Relaxed point defects in Ca4SiGe (Pmc21)

Each is one defect in a periodic cell, named by the atoms that it adds and removes. Nearby atoms may have rearranged, and its site needn't be the most stable one. Unless it was free, the lattice is the bulk crystal's, which may come from another functional.

One Ge vacancy (Ca32Ge7Si8, charge -2), relaxed in r2SCAN+rVV10:
47
Lattice="0 8.9841 -7.5881 0 -8.9841 -7.5881 -9.6238 0 -7.5881" pbc="T T T"
Ca -7.24 -0.664 -19.146
Ca -9.58 1.559 -17.92
Ge -7.239 3.224 -17.198
Si -4.829 -1.25 -17.062
Si -9.606 -1.296 -17.001
Ca -7.212 -2.911 -16.181
Ca -2.567 0.617 -15.298
Ca -7.232 0.661 -15.316
Ca -4.849 3.844 -14.981
Ca -9.578 3.851 -15.031
Ca -4.99 -1.65 -13.961
Ca -9.477 -1.652 -13.893
Ge -2.43 -3.164 -13.337
Si -0.014 1.252 -13.316
Ge -7.23 5.791 -13.34
Si -9.595 1.31 -13.183
Si -4.843 1.309 -13.188
Ca -7.217 -5.858 -12.798
Ca -2.413 2.936 -12.543
Ca -7.213 2.945 -12.44
Ca -2.406 -0.662 -11.57
Ca -7.198 -0.535 -11.523
Ca -4.688 -3.89 -11.175
Ca -0.041 -3.77 -11.241
Ca -4.812 5.203 -11.249
Ca -4.867 -7.387 -10.32
Ca -4.768 1.575 -10.16
Si -9.612 -1.35 -9.559
Ge -2.471 -5.769 -9.536
Si -4.793 -1.32 -9.489
Ge -2.319 3.202 -9.512
Ge -7.21 3.166 -9.376
Ca -7.201 -2.923 -8.816
Ca -2.441 6.102 -8.765
Ca -2.395 -2.893 -8.7
Ca -7.214 0.62 -7.711
Ca -2.245 0.612 -7.733
Ca -0.166 -5.228 -7.484
Ca -4.629 3.789 -7.497
Ca -4.803 -1.558 -6.459
Ca -0.013 7.401 -6.513
Ge -2.423 -3.182 -5.706
Si -4.813 1.314 -5.735
Ca -2.395 2.927 -4.978
Ca -2.407 -0.632 -3.961
Ca -0.103 -3.938 -3.584
Ca -0.028 1.561 -2.573

One Ge vacancy (Ca32Ge7Si8, charge +1, atomic moments summing to 0.3 μB), loosely relaxed in r2SCAN+rVV10:
47
Lattice="0 8.9841 -7.5881 0 -8.9841 -7.5881 -9.6238 0 -7.5881" pbc="T T T"
Ca -7.218 -0.636 -19.146
Ca -9.598 1.557 -17.874
Ge -7.227 3.233 -17.215
Si -9.622 -1.295 -17.021
Si -4.829 -1.293 -17.025
Ca -7.216 -2.898 -16.336
Ca -2.525 0.625 -15.314
Ca -7.224 0.681 -15.327
Ca -9.599 3.823 -15.034
Ca -4.857 3.832 -15.028
Ca -9.471 -1.589 -13.951
Ca -4.971 -1.593 -13.962
Ge -2.464 -3.171 -13.309
Si 0 1.315 -13.299
Ge -7.217 5.809 -13.314
Si -9.596 1.315 -13.202
Si -4.83 1.318 -13.216
Ca -7.205 -5.978 -12.698
Ca -2.42 2.915 -12.583
Ca -7.222 2.948 -12.482
Ca -2.447 -0.645 -11.55
Ca -7.223 -0.508 -11.523
Ca -0.029 -3.812 -11.232
Ca -4.785 5.171 -11.24
Ca -4.691 -3.929 -11.126
Ca -4.846 -7.423 -10.276
Ca -4.787 1.569 -10.189
Ge -2.468 -5.786 -9.52
Si -4.832 -1.331 -9.498
Ge -2.362 3.19 -9.534
Ge -7.218 3.189 -9.421
Ca -7.222 -2.916 -8.787
Ca -2.385 -2.891 -8.728
Ca -2.434 6.092 -8.738
Ca -7.2 0.626 -7.725
Ca -2.286 0.628 -7.729
Ca -0.137 -5.211 -7.519
Ca -4.67 3.768 -7.512
Ca -0.022 7.424 -6.452
Ca -4.789 -1.567 -6.445
Ge -2.336 -3.155 -5.715
Si -4.793 1.302 -5.707
Ca -2.397 2.917 -4.976
Ca -2.377 -0.631 -3.96
Ca -0.121 -3.937 -3.529
Ca -0.024 1.57 -2.582
Si 0.001 -1.334 -1.922

One Si vacancy (Ca32Ge8Si7, charge +1, atomic moments summing to 0.3 μB), loosely relaxed in r2SCAN+rVV10:
47
Lattice="0 8.9841 -7.5881 0 -8.9841 -7.5881 -9.6238 0 -7.5881" pbc="T T T"
Ca -7.189 -0.669 -19.125
Ge -7.252 3.175 -17.158
Si -4.76 -1.313 -17.05
Ca -7.202 -2.93 -16.329
Ca -7.246 0.655 -15.327
Ca -2.553 0.717 -15.258
Ca -9.62 3.807 -15.037
Ca -4.935 3.852 -15.043
Ca -4.791 -1.597 -14.044
Ge -7.222 -3.156 -13.261
Ge -2.396 -3.193 -13.334
Si -0.002 1.302 -13.346
Ge -7.223 5.791 -13.341
Si -9.616 1.258 -13.15
Si -4.857 1.297 -13.238
Ca -7.196 -6.064 -12.608
Ca -2.433 2.921 -12.592
Ca -7.247 2.936 -12.498
Ca -7.092 -0.545 -11.659
Ca -2.441 -0.668 -11.527
Ca -4.845 -3.85 -11.22
Ca -0.004 -3.843 -11.214
Ca -4.779 5.148 -11.22
Ca 0 1.539 -10.295
Ca -4.825 -7.406 -10.215
Ca -4.803 1.577 -10.197
Ge -2.389 3.17 -9.557
Ge -2.426 -5.799 -9.479
Si -4.883 -1.331 -9.47
Si -0.004 -1.315 -9.452
Ge -7.223 3.175 -9.478
Ca -7.373 -2.898 -8.836
Ca -2.253 6.085 -8.822
Ca -2.432 -2.926 -8.75
Ca -2.364 0.647 -7.744
Ca -7.081 0.712 -7.663
Ca -0.022 -5.133 -7.461
Ca -4.7 3.852 -7.458
Ca -4.838 -1.599 -6.469
Ca -0.001 -1.573 -6.396
Ca -0.006 7.393 -6.445
Ge -2.394 -3.16 -5.689
Si -4.753 1.287 -5.662
Ca -2.372 2.931 -4.918
Ca -2.541 -0.554 -4.061
Ca -0.001 -3.979 -3.663
Ca -0.019 1.475 -2.496

One interstitial Ge atom (Ca32Ge9Si8, charge +2), relaxed in r2SCAN+rVV10:
49
Lattice="0 8.9841 -7.5881 0 -8.9841 -7.5881 -9.6238 0 -7.5881" pbc="T T T"
Si -9.606 1.248 -20.838
Ca -7.637 -0.596 -19.252
Ge -7.257 3.203 -17.103
Si -4.829 -1.156 -16.779
Ca -7.215 -2.938 -16.436
Ca -7.224 0.689 -15.308
Ca -2.372 0.669 -15.3
Ca -9.557 -5.172 -15.014
Ca -4.818 3.858 -15.004
Ca -9.53 -1.614 -14.127
Ca -4.815 -1.536 -13.86
Ge -7.174 -3.248 -13.363
Ge -2.435 -3.235 -13.36
Si -4.797 1.366 -13.283
Ge -7.256 5.774 -13.33
Ca -2.372 2.926 -12.57
Ca -7.201 -6.103 -12.525
Ca -7.231 2.907 -12.549
Ca -7.259 -0.648 -11.533
Ca -2.354 -0.641 -11.547
Ge -4.793 7.987 -11.522
Ca -0.034 -3.866 -11.254
Ca -4.808 5.092 -11.34
Ca -9.574 -3.851 -11.243
Ca -4.811 -3.834 -11.224
Ca -4.798 1.546 -10.276
Ca -0.037 1.616 -10.173
Ca -4.8 -7.299 -10.064
Ca -9.568 1.614 -10.15
Ge -2.357 -5.791 -9.496
Si -9.6 -1.31 -9.465
Si -4.812 -1.318 -9.539
Si -0.021 -1.302 -9.49
Ge -7.153 3.148 -9.465
Ge -2.46 3.165 -9.487
Ca -7.226 -2.949 -8.784
Ca -2.382 -2.949 -8.791
Ca -2.41 6.055 -8.845
Ca -7.211 0.549 -7.773
Ca -2.391 0.568 -7.771
Ca -0.063 3.815 -7.436
Ca -4.799 3.864 -7.42
Ca -4.791 -1.702 -6.596
Ca -0.066 7.352 -6.518
Ge -2.305 -3.184 -5.753
Si 0 1.27 -5.659
Si -4.785 1.08 -5.437
Ca -2.401 2.891 -4.914
Ca -1.956 -0.572 -4.077

One interstitial Ge atom (Ca32Ge9Si8, charge -2), relaxed in r2SCAN+rVV10:
49
Lattice="0 8.9841 -7.5881 0 -8.9841 -7.5881 -9.6238 0 -7.5881" pbc="T T T"
Si -9.613 1.313 -20.832
Ca -7.213 -0.621 -19.071
Ca -9.54 -3.926 -18.803
Ca -4.777 1.601 -17.513
Si -4.793 -1.394 -17.252
Ge -7.332 3.266 -17.218
Si -9.579 -1.259 -16.991
Ca -7.194 -2.912 -16.349
Ca -7.41 0.696 -15.432
Ca -2.15 0.704 -15.427
Ca -4.793 4.275 -15.222
Ca -9.599 -5.151 -14.981
Ca -9.583 3.844 -14.979
Si -4.781 1.631 -14.455
Ca -4.781 -1.38 -14.208
Ca -9.532 -1.595 -13.886
Ge -2.434 -3.176 -13.356
Ge -7.13 -3.171 -13.324
Si -9.55 1.325 -13.243
Ge -7.235 5.758 -13.246
Ca -7.154 -6.051 -12.566
Ca -6.925 2.749 -12.588
Ca -2.624 2.741 -12.575
Ge -4.773 0.723 -12.239
Ca -7.112 -0.767 -11.37
Ca -2.451 -0.801 -11.375
Ca -4.782 -3.743 -11.276
Ca -4.787 4.999 -11.144
Ca -9.495 1.621 -10.293
Ca -0.067 1.613 -10.296
Ge -2.23 -5.707 -9.619
Ca -4.771 1.49 -9.594
Si -9.608 -1.247 -9.411
Ge -7.188 3.205 -9.41
Ge -2.371 3.219 -9.433
Si -4.779 -1.528 -9.166
Ca -2.365 6.081 -8.788
Ca -7.288 -2.914 -8.693
Ca -2.272 -2.912 -8.652
Ca -7.33 0.599 -7.629
Ca -2.222 0.606 -7.616
Ca -4.766 3.993 -7.336
Ca -0.032 7.388 -6.317
Ca -4.788 -1.561 -6.189
Si -4.762 1.34 -5.67
Ge -2.325 -3.218 -5.629
Ca -2.391 2.944 -4.966
Ca -2.367 -0.607 -3.905
Ca -0.005 -3.932 -3.629

One interstitial Ge atom (Ca32Ge9Si8, charge +1, atomic moments summing to 0.4 μB), relaxed in r2SCAN+rVV10:
49
Lattice="0 8.9841 -7.5881 0 -8.9841 -7.5881 -9.6238 0 -7.5881" pbc="T T T"
Si -9.623 1.244 -20.839
Ca -7.605 -0.62 -19.255
Ge -7.259 3.194 -17.114
Si -4.826 -1.115 -16.733
Ca -7.191 -2.926 -16.41
Ca -7.208 0.682 -15.31
Ca -2.392 0.657 -15.309
Ca -9.58 -5.164 -15.013
Ca -4.815 3.85 -15.006
Ca -9.54 -1.628 -14.131
Ca -4.811 -1.541 -13.883
Ge -7.279 5.744 -13.361
Ge -7.177 -3.248 -13.347
Ge -2.433 -3.242 -13.342
Si -4.799 1.357 -13.266
Si -9.601 1.26 -13.247
Ca -2.382 2.923 -12.566
Ca -7.22 -6.107 -12.533
Ca -7.22 2.913 -12.539
Ca -7.26 -0.652 -11.537
Ca -2.352 -0.647 -11.546
Ge -4.79 8.057 -11.497
Ca -0.019 -3.853 -11.264
Ca -9.586 -3.843 -11.258
Ca -4.809 5.152 -11.347
Ca -4.813 -3.84 -11.237
Ca -4.799 1.557 -10.27
Ca -9.576 1.598 -10.158
Ca -0.029 1.603 -10.175
Ca -4.801 -7.281 -10.074
Ge -2.353 -5.799 -9.505
Si -9.601 -1.312 -9.472
Si -4.814 -1.317 -9.529
Si -0.019 -1.305 -9.494
Ge -7.167 3.149 -9.462
Ge -2.451 3.166 -9.478
Ca -7.227 -2.954 -8.786
Ca -2.383 -2.952 -8.797
Ca -2.429 6.071 -8.826
Ca -7.218 0.555 -7.758
Ca -2.382 0.569 -7.758
Ca -4.802 3.825 -7.4
Ca -0.037 3.825 -7.428
Ca -4.794 -1.69 -6.567
Ca -0.062 7.342 -6.519
Ge -2.294 -3.223 -5.786
Si -4.786 1.133 -5.486
Ca -2.381 2.884 -4.923
Ca -1.981 -0.611 -4.092

One interstitial Si atom (Ca32Ge8Si9, charge +4), relaxed in r2SCAN+rVV10:
49
Lattice="0 8.9841 -7.5881 0 -8.9841 -7.5881 -9.6238 0 -7.5881" pbc="T T T"
Si -9.613 1.595 -20.84
Ca -6.818 -0.395 -19.063
Ca -9.615 1.608 -17.827
Ge -7.132 3.112 -17.166
Si -4.769 -1.346 -17.134
Ca -7.235 -2.849 -16.424
Ca -7.186 0.641 -15.371
Ca -2.127 0.492 -15.298
Ca -4.715 3.805 -15.16
Ca -9.622 -5.082 -15.113
Ca -4.752 -1.563 -14.152
Ge -2.03 -3.015 -13.607
Ge -7.605 6.033 -13.606
Ge -7.165 -3.147 -13.353
Si -9.611 1.29 -13.305
Si -4.849 1.284 -13.275
Ca -7.218 2.987 -12.734
Ca -7.131 -6.047 -12.63
Ca -2.492 2.928 -12.612
Ca -0.041 -1.107 -12.484
Ca -7.141 -0.585 -11.661
Ca -9.613 -3.994 -11.46
Ca -2.842 -0.374 -11.436
Ca -4.821 -3.896 -11.254
Ca 0 -4.015 -11.17
Ca -4.795 5.082 -11.234
Ca -9.612 1.622 -10.336
Ca -4.636 -7.392 -10.149
Ca -5.006 1.598 -10.103
Ge -2.336 -5.722 -9.63
Ge -2.5 3.101 -9.575
Ge -7.298 3.299 -9.64
Si -4.865 -1.349 -9.538
Si -0.019 -1.278 -9.54
Ca -7.22 -3.011 -9.025
Ca -2.403 5.971 -9.042
Ca -2.394 -2.869 -8.834
Ca -2.423 0.638 -7.78
Ca -7.498 0.457 -7.669
Ca -0.007 3.687 -7.557
Ca -4.893 3.836 -7.558
Si -0.011 6.619 -7.427
Ca -4.863 -1.569 -6.565
Ca -0.002 -1.559 -6.484
Ge -2.453 -3.169 -5.759
Si -4.771 1.288 -5.715
Ca -2.392 2.964 -5.138
Ca -2.476 -0.6 -4.071
Si -0.015 -1.219 -1.898

One interstitial Si atom (Ca32Ge8Si9, charge -2), relaxed in r2SCAN+rVV10:
49
Lattice="0 8.9841 -7.5881 0 -8.9841 -7.5881 -9.6238 0 -7.5881" pbc="T T T"
Si -9.61 1.317 -20.837
Ca -7.204 -0.617 -19.07
Ca -9.547 -3.923 -18.8
Ca -4.78 1.597 -17.506
Si -4.789 -1.397 -17.246
Ge -7.335 3.266 -17.215
Si -9.578 -1.259 -16.993
Ca -7.192 -2.915 -16.357
Ca -7.416 0.699 -15.427
Ca -2.151 0.695 -15.425
Ca -4.79 4.274 -15.221
Ca -9.596 -5.151 -14.982
Ca -9.589 3.839 -14.983
Si -4.784 1.625 -14.446
Ca -4.784 -1.386 -14.205
Ca -9.53 -1.592 -13.884
Ge -2.433 -3.179 -13.351
Ge -7.131 -3.175 -13.33
Si -9.556 1.326 -13.24
Ge -7.235 5.759 -13.243
Ca -7.155 -6.052 -12.561
Ca -2.617 2.746 -12.582
Ca -6.929 2.752 -12.584
Si -4.771 0.75 -12.287
Ca -7.099 -0.76 -11.38
Ca -2.477 -0.8 -11.375
Ca -4.786 -3.748 -11.277
Ca -4.775 5.001 -11.146
Ca -9.491 1.618 -10.286
Ca -0.071 1.61 -10.299
Ge -2.232 -5.712 -9.611
Ca -4.772 1.484 -9.633
Si -9.607 -1.249 -9.408
Ge -7.181 3.203 -9.41
Ge -2.377 3.218 -9.437
Si -4.783 -1.526 -9.168
Ca -2.362 6.082 -8.779
Ca -7.292 -2.914 -8.691
Ca -2.272 -2.911 -8.657
Ca -7.319 0.6 -7.629
Ca -2.232 0.611 -7.619
Ca -4.766 3.979 -7.34
Ca -0.033 7.392 -6.306
Ca -4.786 -1.563 -6.187
Si -4.762 1.336 -5.655
Ge -2.322 -3.215 -5.633
Ca -2.395 2.943 -4.958
Ca -2.364 -0.607 -3.897
Ca -0.004 -3.93 -3.627

One interstitial Si atom (Ca32Ge8Si9, charge +3, atomic moments summing to 0.4 μB), relaxed in r2SCAN+rVV10:
49
Lattice="0 8.9841 -7.5881 0 -8.9841 -7.5881 -9.6238 0 -7.5881" pbc="T T T"
Si -9.612 1.579 -20.852
Ca -6.814 -0.386 -19.061
Ge -7.137 3.097 -17.164
Si -4.757 -1.343 -17.136
Ca -7.229 -2.849 -16.428
Ca -7.196 0.648 -15.365
Ca -2.097 0.458 -15.289
Ca -4.7 3.796 -15.157
Ca -9.62 -5.076 -15.1
Ca -4.761 -1.549 -14.163
Ge -2.06 -2.985 -13.56
Ge -7.571 6.049 -13.571
Ge -7.156 -3.15 -13.376
Si -9.612 1.284 -13.309
Si -4.842 1.291 -13.281
Ca -7.219 2.981 -12.731
Ca -7.143 -6.043 -12.617
Ca -2.479 2.931 -12.606
Ca -0.029 -1.128 -12.49
Ca -7.156 -0.606 -11.658
Ca -2.842 -0.389 -11.453
Ca -9.618 -3.939 -11.436
Ca -4.826 -3.893 -11.257
Ca -0.001 -4.01 -11.173
Ca -4.785 5.083 -11.236
Ca -9.614 1.631 -10.357
Ca -0.002 1.614 -10.254
Ca -4.624 -7.382 -10.159
Ca -5.013 1.603 -10.129
Ge -7.304 3.306 -9.655
Ge -2.33 -5.703 -9.646
Ge -2.507 3.095 -9.575
Si -4.88 -1.346 -9.535
Si -0.019 -1.269 -9.543
Ca -7.222 -3.034 -8.993
Ca -2.399 5.956 -8.996
Ca -2.402 -2.862 -8.832
Ca -2.424 0.641 -7.778
Ca -7.521 0.424 -7.663
Ca -0.011 3.698 -7.55
Ca -4.92 3.819 -7.562
Si -0.004 6.623 -7.433
Ca -4.858 -1.56 -6.566
Ca 0 -1.559 -6.504
Ge -2.449 -3.167 -5.776
Si -4.777 1.293 -5.703
Ca -2.394 2.958 -5.136
Ca -2.464 -0.615 -4.063
Si -0.005 -1.234 -1.941

One interstitial Ca atom (Ca33Ge8Si8, charge +2), relaxed in r2SCAN+rVV10:
49
Lattice="0 8.9841 -7.5881 0 -8.9841 -7.5881 -9.6238 0 -7.5881" pbc="T T T"
Ca -7.643 -0.542 -19.095
Ca -9.553 -3.899 -18.824
Ge -7.23 3.056 -17.061
Si -4.821 -1.313 -16.739
Ca -7.169 -2.976 -16.359
Ca -7.152 0.537 -15.291
Ca -2.43 0.53 -15.29
Ca -9.547 -5.219 -15.008
Ca -4.799 3.789 -14.997
Ca -9.597 -1.702 -14.085
Ca -4.805 -1.649 -13.711
Ge -7.259 -3.328 -13.3
Ge -2.34 -3.318 -13.306
Ge -7.064 5.851 -13.259
Si -9.594 1.199 -13.211
Si 0 1.196 -13.212
Si -4.786 1.321 -13.19
Ca -7.232 2.85 -12.626
Ca -2.369 2.864 -12.61
Ca -7.229 -6.16 -12.497
Ca -4.778 7.378 -11.917
Ca -2.296 -0.7 -11.551
Ca -7.316 -0.709 -11.543
Ca -4.806 -4.075 -11.251
Ca -4.818 4.482 -11.049
Ca -4.794 -7.506 -10.16
Ca -4.803 1.324 -10.147
Ca -9.546 1.582 -10.126
Ca -0.055 1.576 -10.131
Si -4.813 -1.537 -9.855
Ge -2.385 -5.924 -9.477
Ge -7.156 3.097 -9.493
Ge -2.46 3.095 -9.486
Si -9.583 -1.352 -9.419
Si -0.033 -1.359 -9.436
Ca -7.236 -3.068 -8.861
Ca -2.37 -3.06 -8.876
Ca -2.44 6.017 -8.777
Ca -7.341 0.575 -7.668
Ca -2.266 0.572 -7.675
Ca -4.802 3.741 -7.376
Ca -0.07 3.759 -7.428
Ca -4.805 -1.585 -7.083
Ca 0 7.274 -6.474
Ge -2.502 -3.122 -5.68
Si -4.786 1.11 -5.655
Ca -2.371 2.836 -4.911
Ca -1.931 -0.527 -3.935
Ca -0.04 -3.895 -3.654

Ge in place of one Ca atom (Ca31Ge9Si8, charge -2, atomic moments summing to 0.7 μB), relaxed in r2SCAN+rVV10:
48
Lattice="0 8.9841 -7.5881 0 -8.9841 -7.5881 -9.6238 0 -7.5881" pbc="T T T"
Ca -7.215 -0.637 -19.058
Ge -7.23 2.985 -17.205
Si -4.797 -1.349 -17.007
Ca -7.224 -2.946 -16.393
Ca -7.226 0.595 -15.339
Ca -2.408 0.622 -15.294
Ca -9.381 3.905 -15.075
Ca -5.073 3.926 -15.051
Ca -9.452 7.361 -14.124
Ca -4.807 -1.613 -13.962
Ge -7.222 -3.25 -13.366
Ge -2.322 -3.123 -13.365
Si -0.037 1.246 -13.292
Si -4.772 1.325 -13.281
Ge -7.227 5.684 -13.095
Ca -7.226 -6.206 -12.654
Ca -2.349 3.026 -12.575
Ca -7.237 2.797 -12.464
Ca -2.369 -0.63 -11.608
Ca -7.234 -0.72 -11.472
Ca -0.029 -3.834 -11.239
Ca -4.806 5.159 -11.249
Ca -9.158 -3.835 -10.953
Ca -5.277 -3.811 -10.956
Ca -4.779 1.615 -10.261
Ca -4.781 -7.451 -10.208
Ca -0.034 1.515 -10.22
Ge -2.429 -5.783 -9.505
Si -9.538 -1.264 -9.478
Si -4.909 -1.211 -9.493
Ge -7.241 3.173 -9.486
Ge -2.381 3.171 -9.507
Si -0.029 -1.36 -9.423
Ca -2.494 -2.908 -8.844
Ge -7.199 -2.461 -8.835
Ca -2.34 6.055 -8.807
Ca -7.227 0.601 -7.876
Ca -2.426 0.608 -7.707
Ca -0.022 -5.125 -7.47
Ca -4.817 3.851 -7.448
Ca -5.015 -1.624 -6.555
Ca -0.031 -1.621 -6.38
Ge -2.524 -3.127 -5.816
Si -4.78 1.242 -5.691
Si -0.042 1.31 -5.689
Ca -2.461 3.012 -4.986
Ca -2.483 -0.664 -4.027
Ca -0.07 1.571 -2.646

Ge in place of one Ca atom (Ca31Ge9Si8, charge -4), relaxed in r2SCAN+rVV10:
48
Lattice="0 8.9841 -7.5881 0 -8.9841 -7.5881 -9.6238 0 -7.5881" pbc="T T T"
Ca -7.42 -0.772 -19.022
Ge -7.263 3.313 -17.098
Si -4.954 -1.228 -16.987
Ca -7.319 -3.011 -16.097
Ca -2.658 0.836 -15.512
Ca -7.104 0.598 -15.297
Ca -4.764 4.023 -15.179
Ca -4.732 -1.474 -13.885
Ge -2.339 -3.114 -13.46
Ge -7.35 5.927 -13.511
Si -9.6 1.428 -13.369
Si -4.81 1.484 -13.408
Ge -7.132 -3.033 -13.093
Ca -7.237 3.049 -12.758
Ca -7.495 -6.046 -12.717
Ca -2.239 2.84 -12.549
Si -0.055 0.883 -12.419
Ca -7.208 -0.424 -11.547
Ca -0.049 -3.741 -11.366
Ca -2.222 -0.887 -11.258
Ca -4.942 5.201 -11.286
Ca -4.673 -3.762 -11.197
Ca -5.047 -7.338 -10.435
Ca -4.697 1.656 -10.419
Ge -2.681 -5.759 -9.897
Ge -7.041 3.319 -9.819
Ca 0 1.564 -9.701
Si -4.85 -1.146 -9.511
Ge -2.423 3.239 -9.408
Si -0.047 -1.458 -9.173
Ca -7.263 -2.783 -8.995
Ca -2.48 6.154 -8.93
Ca -1.06 -4.257 -7.893
Ca -7.066 0.813 -7.924
Ca -2.535 0.423 -7.788
Ca -4.793 3.892 -7.505
Ca -0.023 4.102 -7.453
Ge -0.08 -6.949 -6.981
Ca -0.066 7.74 -6.74
Ca -4.887 -1.566 -6.52
Ca -0.035 -1.482 -6.152
Si -4.9 1.338 -5.801
Ge -2.543 -3.099 -5.496
Ca -2.43 2.934 -5.203
Ca -2.573 -0.478 -3.941
Ca -0.055 -3.892 -3.651
Ca -0.034 1.766 -2.433
Si -0.092 -1.25 -2.171

Ge in place of one Ca atom (Ca31Ge9Si8, charge -1, atomic moments summing to 0.4 μB), relaxed in r2SCAN+rVV10:
48
Lattice="0 8.9841 -7.5881 0 -8.9841 -7.5881 -9.6238 0 -7.5881" pbc="T T T"
Ca -7.218 -0.636 -19.073
Ge -7.231 3.012 -17.203
Si -4.796 -1.341 -17.037
Ca -7.218 -2.954 -16.373
Ca -7.222 0.596 -15.345
Ca -2.427 0.637 -15.278
Ca -9.388 3.92 -15.088
Ca -5.039 3.918 -15.061
Ca -9.499 7.388 -14.084
Ca -4.804 -1.617 -13.977
Ge -7.219 -3.237 -13.357
Ge -2.338 -3.128 -13.348
Si -4.785 1.311 -13.264
Si -0.038 1.262 -13.285
Ge -7.217 5.679 -13.232
Ca -7.228 -6.186 -12.652
Ca -2.364 3.014 -12.563
Ca -7.231 2.808 -12.482
Ca -2.37 -0.618 -11.612
Ca -7.236 -0.684 -11.517
Ca -0.008 -3.846 -11.258
Ca -4.81 5.157 -11.274
Ca -9.208 -3.847 -11.003
Ca -5.261 -3.824 -10.983
Ca -4.793 -7.447 -10.226
Ca -0.026 1.524 -10.219
Ca -4.781 1.604 -10.238
Ge -2.437 -5.805 -9.5
Si -0.019 -1.37 -9.454
Si -9.521 -1.315 -9.454
Si -4.942 -1.251 -9.465
Ge -7.246 3.156 -9.495
Ge -2.382 3.165 -9.499
Ca -2.473 -2.927 -8.849
Ca -2.365 6.039 -8.796
Ge -7.223 -2.432 -8.74
Ca -7.221 0.609 -7.821
Ca -2.412 0.631 -7.699
Ca -0.038 -5.12 -7.457
Ca -4.812 3.842 -7.439
Ca -4.96 -1.6 -6.52
Ca -0.029 -1.623 -6.41
Ge -2.496 -3.137 -5.805
Si -4.779 1.251 -5.685
Si -0.027 1.301 -5.674
Ca -2.451 3.009 -4.978
Ca -2.47 -0.65 -4.03
Ca -0.067 1.565 -2.631

Ge in place of one Ca atom (Ca31Ge9Si8, charge -3, atomic moments summing to 0.3 μB), relaxed in r2SCAN+rVV10:
48
Lattice="0 8.9841 -7.5881 0 -8.9841 -7.5881 -9.6238 0 -7.5881" pbc="T T T"
Ca -7.214 -0.645 -19.031
Ge -7.229 2.955 -17.198
Si -4.777 -1.341 -16.974
Ca -7.222 -2.965 -16.454
Ca -7.227 0.573 -15.332
Ca -2.381 0.587 -15.289
Ca -9.361 3.906 -15.05
Ca -5.083 3.918 -15.028
Ca -9.327 7.315 -14.203
Ca -4.791 -1.631 -13.943
Ge -7.222 -3.257 -13.391
Ge -2.267 -3.118 -13.393
Si -0.035 1.224 -13.281
Si -4.784 1.328 -13.295
Ge -7.224 5.675 -12.851
Ca -7.227 -6.21 -12.659
Ca -2.343 3.026 -12.58
Ca -7.234 2.827 -12.408
Ca -2.336 -0.631 -11.638
Ca -7.233 -0.697 -11.509
Ca -0.045 -3.816 -11.225
Ca -4.787 5.176 -11.234
Ca -9.094 -3.81 -10.916
Ca -5.346 -3.791 -10.91
Ca -4.758 1.621 -10.278
Ca -4.774 -7.452 -10.2
Ca -0.042 1.515 -10.207
Si -9.613 -1.226 -9.573
Si -4.838 -1.188 -9.571
Ge -2.433 -5.79 -9.503
Ge -2.376 3.173 -9.503
Si -0.043 -1.35 -9.389
Ge -7.237 3.118 -9.423
Ge -7.223 -2.283 -8.895
Ca -2.502 -2.915 -8.846
Ca -2.322 6.053 -8.805
Ca -7.232 0.609 -7.868
Ca -2.456 0.576 -7.705
Ca -0.015 -5.134 -7.472
Ca -4.827 3.833 -7.456
Ca -5.14 -1.672 -6.63
Ca -0.048 -1.636 -6.362
Ge -2.575 -3.124 -5.842
Si -4.787 1.217 -5.686
Si -0.029 1.32 -5.708
Ca -2.471 3.009 -4.998
Ca -2.512 -0.66 -4.051
Ca -0.084 1.586 -2.673

Si in place of one Ca atom (Ca31Ge8Si9, charge -2), relaxed in r2SCAN+rVV10:
48
Lattice="0 8.9841 -7.5881 0 -8.9841 -7.5881 -9.6238 0 -7.5881" pbc="T T T"
Ca -7.204 -0.646 -19.033
Ge -7.22 2.987 -17.181
Si -4.745 -1.325 -16.98
Ca -7.205 -2.963 -16.439
Ca -7.208 0.58 -15.314
Ca -2.392 0.604 -15.263
Ca -9.347 3.919 -15.033
Ca -5.054 3.908 -15.005
Ca -9.307 7.332 -14.183
Ca -4.765 -1.649 -13.942
Ge -7.21 -3.251 -13.392
Ge -2.235 -3.11 -13.396
Si -0.029 1.232 -13.263
Si -4.777 1.309 -13.261
Ge -7.204 5.67 -12.889
Ca -7.219 -6.199 -12.66
Ca -2.336 3.034 -12.563
Ca -7.215 2.838 -12.397
Ca -2.293 -0.621 -11.654
Ca -7.225 -0.651 -11.602
Ca -0.017 -3.813 -11.23
Ca -4.769 5.188 -11.243
Ca -9.094 -3.825 -10.941
Ca -5.365 -3.804 -10.922
Ca -4.772 -7.446 -10.197
Ca -0.027 1.53 -10.187
Ca -4.751 1.604 -10.247
Ge -2.429 -5.806 -9.487
Si -9.521 -1.284 -9.547
Si -4.938 -1.237 -9.545
Ge -2.375 3.166 -9.486
Si -0.04 -1.352 -9.398
Ge -7.226 3.108 -9.413
Ca -2.498 -2.922 -8.869
Si -7.23 -2.17 -8.927
Ca -2.313 6.041 -8.805
Ca -7.208 0.642 -7.802
Ca -2.423 0.598 -7.679
Ca -0.022 -5.129 -7.463
Ca -4.811 3.829 -7.444
Ca -5.126 -1.659 -6.606
Ca -0.046 -1.647 -6.379
Ge -2.563 -3.126 -5.859
Si -4.766 1.223 -5.666
Si -0.007 1.31 -5.676
Ca -2.453 3.032 -4.978
Ca -2.503 -0.654 -4.062
Ca -0.068 1.578 -2.643
